Relaxed surfaces of Ni3Ir7 (C2/m)

Miller indices refer to the conventional cell with roughly a = 13.7 Å, b = 3.8 Å, c = 5.4 Å, beta = 101.8°. A slab's termination, or an adsorbate's site, needn't be the most stable one. Unless it was free, the lattice is the bulk crystal's, which may come from another functional.

A (11-2) slab with Ir18Ni2 beyond the crystal's formula (Ir39Ni11, net moment 20.2 μB), relaxed in r2SCAN:
50
Lattice="7.0355 0 0 3.0515 8.7073 0 0 0 23.0744" pbc="T T F"
Ir 1.504 0.279 7.192
Ir 5.975 1.203 7.193
Ir 3.511 2.035 7.204
Ir 8.043 2.893 7.23
Ir 5.501 3.786 7.203
Ir 3.002 4.696 7.237
Ir 7.53 5.536 7.195
Ni 5.011 6.397 7.212
Ir 9.563 7.255 7.21
Ir 7.019 8.147 7.259
Ni 2.987 0.604 9.373
Ir 7.519 1.445 9.357
Ni 5.011 2.312 9.374
Ir 2.529 3.202 9.352
Ir 7.026 4.093 9.353
Ir 4.537 4.923 9.373
Ni 9.054 5.816 9.383
Ir 6.529 6.678 9.369
Ir 4.037 7.533 9.356
Ir 8.55 8.432 9.351
Ni 7.009 0.008 11.537
Ir 4.502 0.899 11.521
Ir 1.987 1.725 11.532
Ir 6.497 2.63 11.532
Ni 3.981 3.509 11.529
Ir 8.534 4.362 11.537
Ni 6.053 5.214 11.546
Ir 3.536 6.094 11.543
Ir 8.046 6.998 11.543
Ir 5.531 7.824 11.553
Ir 1.483 0.292 13.724
Ir 5.996 1.19 13.718
Ir 3.504 2.046 13.705
Ni 8.015 2.908 13.691
Ir 5.497 3.801 13.701
Ir 3.007 4.63 13.721
Ir 7.504 5.522 13.723
Ni 5.022 6.412 13.7
Ir 9.55 7.278 13.718
Ni 7.047 8.119 13.702
Ir 3.014 0.577 15.815
Ir 7.031 4.028 15.837
Ir 9.025 5.83 15.844
Ir 7.506 1.469 15.865
Ni 5.023 2.327 15.862
Ir 2.503 3.187 15.879
Ir 4.532 4.937 15.872
Ir 6.523 6.688 15.87
Ir 4.059 7.521 15.881
Ir 8.529 8.445 15.882

A (11-2) slab with Ir20 beyond the crystal's formula (Ir41Ni9, net moment 17.7 μB), relaxed in r2SCAN:
50
Lattice="7.0355 0 0 3.0515 8.7073 0 0 0 23.0744" pbc="T T F"
Ir 1.505 0.296 7.169
Ir 6 1.18 7.188
Ir 3.519 2.026 7.209
Ir 8.038 2.895 7.23
Ir 5.516 3.755 7.175
Ir 3.007 4.668 7.22
Ir 7.56 5.525 7.173
Ir 5.035 6.379 7.213
Ir 9.549 7.249 7.196
Ir 7.032 8.153 7.25
Ni 2.991 0.611 9.371
Ir 7.514 1.447 9.354
Ni 5.014 2.311 9.364
Ir 2.529 3.198 9.358
Ir 7.03 4.084 9.354
Ir 4.525 4.904 9.372
Ni 9.044 5.809 9.377
Ir 6.542 6.688 9.371
Ir 4.027 7.542 9.354
Ir 8.546 8.434 9.358
Ni 7.009 0.008 11.537
Ir 4.501 0.902 11.524
Ir 1.988 1.725 11.528
Ir 6.496 2.633 11.534
Ni 3.976 3.508 11.54
Ir 8.534 4.362 11.537
Ni 6.057 5.215 11.535
Ir 3.537 6.09 11.54
Ir 8.045 6.998 11.547
Ir 5.532 7.821 11.551
Ir 1.488 0.29 13.717
Ir 6.006 1.181 13.721
Ir 3.491 2.035 13.704
Ni 8.025 2.914 13.698
Ir 5.508 3.819 13.702
Ir 3.003 4.639 13.72
Ir 7.504 5.526 13.716
Ni 5.02 6.413 13.711
Ir 9.555 7.277 13.721
Ni 7.043 8.113 13.703
Ir 3.001 0.571 15.825
Ir 9.031 5.828 15.844
Ir 7.519 1.475 15.879
Ir 4.998 2.345 15.862
Ir 2.473 3.199 15.901
Ir 7.026 4.056 15.855
Ir 4.517 4.969 15.9
Ir 6.514 6.698 15.865
Ir 4.034 7.543 15.886
Ir 8.528 8.428 15.905

A (11-2) slab with Ni2 beyond the crystal's formula (Ir35Ni17, net moment 26.9 μB), relaxed in r2SCAN:
52
Lattice="7.0355 0 0 3.0515 8.7073 0 0 0 27.369" pbc="T T F"
Ni 0.015 0.006 7.537
Ir 1.588 0.337 9.348
Ir 5.972 1.241 9.329
Ir 9.515 7.189 9.319
Ir 3.509 1.988 9.423
Ni 8.027 2.917 9.377
Ir 5.531 3.784 9.37
Ir 3.014 4.662 9.408
Ir 7.542 5.509 9.375
Ni 5.008 6.409 9.36
Ni 7.049 8.127 9.413
Ir 7.523 1.449 11.506
Ir 2.52 3.185 11.506
Ir 7.041 4.075 11.51
Ir 4.541 4.916 11.518
Ir 6.538 6.701 11.491
Ir 4.041 7.544 11.472
Ir 8.547 8.432 11.478
Ni 3.002 0.596 11.568
Ni 5.019 2.312 11.567
Ni 9.047 5.802 11.553
Ni 7.009 0.008 13.685
Ir 4.509 0.898 13.689
Ir 1.985 1.732 13.696
Ir 6.497 2.627 13.69
Ni 3.986 3.509 13.69
Ir 8.534 4.362 13.685
Ni 6.047 5.215 13.679
Ir 3.536 6.097 13.679
Ir 8.048 6.991 13.674
Ir 5.524 7.825 13.68
Ni 8.022 2.921 15.816
Ni 5.014 6.412 15.802
Ni 7.031 8.127 15.801
Ir 1.486 0.291 15.891
Ir 5.992 1.18 15.897
Ir 3.495 2.022 15.878
Ir 5.492 3.808 15.851
Ir 2.992 4.649 15.859
Ir 7.513 5.539 15.863
Ir 9.545 7.275 15.863
Ir 6.524 6.736 17.946
Ni 2.984 0.597 17.956
Ni 5.025 2.315 18.009
Ir 2.491 3.214 17.994
Ir 7.019 4.061 17.961
Ir 4.502 4.94 17.999
Ni 9.042 5.807 17.992
Ir 4.061 7.483 18.04
Ir 8.445 8.387 18.021
Ir 7.553 1.534 18.05
Ni 6.967 0.01 19.832

A (11-2) slab with Ni20 beyond the crystal's formula (Ir21Ni29, net moment 33.8 μB), relaxed in r2SCAN:
50
Lattice="7.0355 0 0 3.0515 8.7073 0 0 0 23.0744" pbc="T T F"
Ni 1.531 0.304 7.341
Ni 5.956 1.183 7.346
Ni 8.033 2.903 7.35
Ni 7.585 5.533 7.344
Ni 4.998 6.385 7.341
Ni 9.53 7.213 7.346
Ni 3.524 2.002 7.397
Ni 5.492 3.713 7.351
Ni 3.02 4.659 7.363
Ni 7.038 8.167 7.382
Ir 7.506 1.444 9.346
Ir 7.012 4.097 9.35
Ni 2.964 0.61 9.403
Ni 5.017 2.316 9.414
Ir 2.529 3.209 9.361
Ir 4.512 4.9 9.378
Ni 9.042 5.805 9.399
Ir 6.542 6.697 9.361
Ir 4.012 7.549 9.351
Ir 8.537 8.434 9.356
Ni 7.009 0.008 11.537
Ir 4.5 0.903 11.528
Ir 1.989 1.738 11.526
Ir 6.498 2.626 11.538
Ni 3.997 3.504 11.538
Ir 8.534 4.362 11.537
Ni 6.036 5.22 11.537
Ir 3.535 6.098 11.537
Ir 8.044 6.986 11.548
Ir 5.533 7.821 11.547
Ir 1.496 0.29 13.718
Ir 6.021 1.175 13.723
Ir 3.492 2.026 13.714
Ni 8.027 2.919 13.676
Ir 5.522 3.824 13.696
Ir 3.021 4.627 13.725
Ir 7.504 5.514 13.713
Ni 5.016 6.407 13.66
Ir 9.563 7.28 13.728
Ni 7.069 8.114 13.672
Ni 2.996 0.557 15.693
Ni 7.538 1.51 15.728
Ni 5.035 2.339 15.733
Ni 2.448 3.191 15.731
Ni 7.013 4.065 15.711
Ni 4.541 5.011 15.724
Ni 9.036 5.82 15.724
Ni 6.509 6.721 15.677
Ni 4.077 7.54 15.728
Ni 8.502 8.42 15.734

A (11-2) slab with H added as an adsorbate (HIr28Ni12, net moment 13 μB), relaxed in RPBE with the first 20 atoms held:
41
Lattice="7.1262 0 0 3.0955 8.8043 0 0 0 20.9816" pbc="T T F"
Ir 1.541 0.33 5.98
Ir 6.071 1.213 5.976
Ir 3.544 2.035 6.018
Ni 8.133 2.953 6.006
Ir 5.602 3.846 5.952
Ir 3.05 4.72 6.003
Ir 7.64 5.582 5.976
Ni 5.053 6.491 5.986
Ir 9.659 7.359 5.976
Ni 7.16 8.241 6.033
Ir 7.616 1.474 8.147
Ir 4.595 4.978 8.148
Ir 6.616 6.775 8.142
Ir 4.089 7.628 8.134
Ni 3.012 0.611 8.179
Ni 5.094 2.349 8.155
Ir 2.55 3.233 8.159
Ir 7.124 4.134 8.156
Ni 9.154 5.895 8.162
Ir 8.65 8.541 8.162
Ni 7.099 0.006 10.313
Ir 4.532 0.92 10.334
Ir 2.006 1.761 10.341
Ir 6.576 2.663 10.317
Ni 4.028 3.546 10.321
Ir 8.637 4.423 10.332
Ni 6.114 5.286 10.301
Ir 3.571 6.162 10.314
Ir 8.131 7.078 10.349
Ir 5.606 7.925 10.336
Ni 5.059 6.455 12.447
Ir 1.442 0.305 12.54
Ir 6.082 1.191 12.473
Ni 8.102 2.967 12.473
Ir 5.572 3.863 12.453
Ir 3.046 4.703 12.505
Ir 7.579 5.575 12.496
Ir 9.694 7.342 12.501
Ni 7.178 8.198 12.486
Ir 3.541 2.093 12.563
H 2.709 0.894 13.637

A (11-2) slab with H added as an adsorbate (HIr28Ni12, net moment 12.7 μB), relaxed in RPBE with the first 20 atoms held:
41
Lattice="7.1262 0 0 3.0955 8.8043 0 0 0 20.9816" pbc="T T F"
Ir 1.541 0.33 5.98
Ir 6.071 1.213 5.976
Ir 3.544 2.035 6.018
Ni 8.133 2.953 6.006
Ir 5.602 3.846 5.952
Ir 3.05 4.72 6.003
Ir 7.64 5.582 5.976
Ni 5.053 6.491 5.986
Ir 9.659 7.359 5.976
Ni 7.16 8.241 6.033
Ir 7.616 1.474 8.147
Ir 4.595 4.978 8.148
Ir 6.616 6.775 8.142
Ir 4.089 7.628 8.134
Ni 3.012 0.611 8.179
Ni 5.094 2.349 8.155
Ir 2.55 3.233 8.159
Ir 7.124 4.134 8.156
Ni 9.154 5.895 8.162
Ir 8.65 8.541 8.162
Ni 7.096 0.005 10.316
Ir 4.526 0.919 10.342
Ir 1.997 1.768 10.322
Ir 6.571 2.671 10.317
Ni 4.028 3.555 10.325
Ir 8.633 4.435 10.326
Ni 6.117 5.291 10.31
Ir 3.58 6.165 10.326
Ir 5.604 7.93 10.334
Ir 8.132 7.076 10.351
Ir 1.465 0.344 12.5
Ir 6.074 1.189 12.479
Ir 3.514 2.059 12.529
Ni 8.111 2.957 12.473
Ir 5.567 3.847 12.457
Ir 3.037 4.686 12.502
Ni 5.047 6.46 12.471
Ir 9.708 7.357 12.496
Ni 7.165 8.238 12.517
Ir 7.587 5.562 12.551
H 6.588 6.77 13.397

A (11-2) slab with H added as an adsorbate (HIr28Ni12, net moment 12.9 μB), relaxed in RPBE with the first 20 atoms held:
41
Lattice="7.1262 0 0 3.0955 8.8043 0 0 0 20.9816" pbc="T T F"
Ir 1.541 0.33 5.98
Ir 6.071 1.213 5.976
Ir 3.544 2.035 6.018
Ni 8.133 2.953 6.006
Ir 5.602 3.846 5.952
Ir 3.05 4.72 6.003
Ir 7.64 5.582 5.976
Ni 5.053 6.491 5.986
Ir 9.659 7.359 5.976
Ni 7.16 8.241 6.033
Ir 7.616 1.474 8.147
Ir 4.595 4.978 8.148
Ir 6.616 6.775 8.142
Ir 4.089 7.628 8.134
Ni 3.012 0.611 8.179
Ni 5.094 2.349 8.155
Ir 2.55 3.233 8.159
Ir 7.124 4.134 8.156
Ni 9.154 5.895 8.162
Ir 8.65 8.541 8.162
Ni 7.106 0.006 10.315
Ir 4.541 0.922 10.337
Ir 2.016 1.764 10.34
Ir 6.589 2.665 10.318
Ni 4.037 3.546 10.327
Ir 8.642 4.425 10.336
Ni 6.12 5.29 10.303
Ir 3.581 6.165 10.318
Ir 8.14 7.08 10.347
Ir 5.61 7.932 10.339
Ir 6.092 1.19 12.473
Ir 3.562 2.088 12.517
Ni 8.132 2.955 12.478
Ir 5.593 3.875 12.458
Ir 3.059 4.696 12.506
Ir 7.594 5.575 12.5
Ni 5.064 6.461 12.453
Ir 9.691 7.347 12.492
Ni 7.176 8.218 12.487
Ir 1.459 0.301 12.592
H 1.915 0.243 14.119

A (11-2) slab with CH3 added as an adsorbate (CH3Ir28Ni12, net moment 12.6 μB), relaxed in RPBE with the first 20 atoms held:
44
Lattice="7.1262 0 0 3.0955 8.8043 0 0 0 20.9816" pbc="T T F"
Ir 1.541 0.33 5.98
Ir 6.071 1.213 5.976
Ir 3.544 2.035 6.018
Ni 8.133 2.953 6.006
Ir 5.602 3.846 5.952
Ir 3.05 4.72 6.003
Ir 7.64 5.582 5.976
Ni 5.053 6.491 5.986
Ir 9.659 7.359 5.976
Ni 7.16 8.241 6.033
Ir 7.616 1.474 8.147
Ir 4.595 4.978 8.148
Ir 6.616 6.775 8.142
Ir 4.089 7.628 8.134
Ni 3.012 0.611 8.179
Ni 5.094 2.349 8.155
Ir 2.55 3.233 8.159
Ir 7.124 4.134 8.156
Ni 9.154 5.895 8.162
Ir 8.65 8.541 8.162
Ni 7.116 0.006 10.322
Ir 4.541 0.922 10.328
Ir 6.592 2.664 10.315
Ni 4.04 3.548 10.32
Ir 8.644 4.424 10.333
Ni 6.123 5.289 10.302
Ir 3.584 6.165 10.313
Ir 8.141 7.077 10.337
Ir 2.013 1.756 10.351
Ir 5.607 7.935 10.355
Ni 5.066 6.454 12.441
Ir 6.098 1.194 12.465
Ir 3.566 2.08 12.503
Ni 8.132 2.963 12.467
Ir 5.59 3.876 12.458
Ir 3.062 4.694 12.503
Ir 7.597 5.578 12.499
Ir 9.695 7.343 12.48
Ni 7.187 8.221 12.468
Ir 1.447 0.314 12.682
C 1.758 0.231 14.773
H 2.821 0.122 15.023
H 1.374 1.159 15.216
H 4.299 8.175 15.171

A (11-2) slab with CH3 added as an adsorbate (CH3Ir28Ni12, net moment 12.1 μB), relaxed in RPBE with the first 20 atoms held:
44
Lattice="7.1262 0 0 3.0955 8.8043 0 0 0 20.9816" pbc="T T F"
Ir 1.541 0.33 5.98
Ir 6.071 1.213 5.976
Ir 3.544 2.035 6.018
Ni 8.133 2.953 6.006
Ir 5.602 3.846 5.952
Ir 3.05 4.72 6.003
Ir 7.64 5.582 5.976
Ni 5.053 6.491 5.986
Ir 9.659 7.359 5.976
Ni 7.16 8.241 6.033
Ir 7.616 1.474 8.147
Ir 4.595 4.978 8.148
Ir 6.616 6.775 8.142
Ir 4.089 7.628 8.134
Ni 3.012 0.611 8.179
Ni 5.094 2.349 8.155
Ir 2.55 3.233 8.159
Ir 7.124 4.134 8.156
Ni 9.154 5.895 8.162
Ir 8.65 8.541 8.162
Ir 4.521 0.92 10.339
Ir 2.009 1.761 10.339
Ir 6.569 2.655 10.31
Ni 4.018 3.532 10.331
Ir 8.635 4.417 10.328
Ni 6.114 5.275 10.3
Ir 3.577 6.148 10.307
Ir 8.136 7.071 10.336
Ir 5.607 7.922 10.34
Ni 7.125 -0.001 10.365
Ni 8.071 2.978 12.439
Ni 5.049 6.438 12.44
Ni 7.18 8.176 12.447
Ir 6.06 1.185 12.467
Ir 5.547 3.849 12.451
Ir 3.029 4.689 12.499
Ir 7.559 5.568 12.492
Ir 9.676 7.315 12.494
Ir 1.43 0.309 12.58
Ir 3.509 2.069 12.647
H 1.743 0.428 14.404
C 2.659 1.197 14.376
H 3.412 0.618 14.925
H 2.251 2.01 14.99
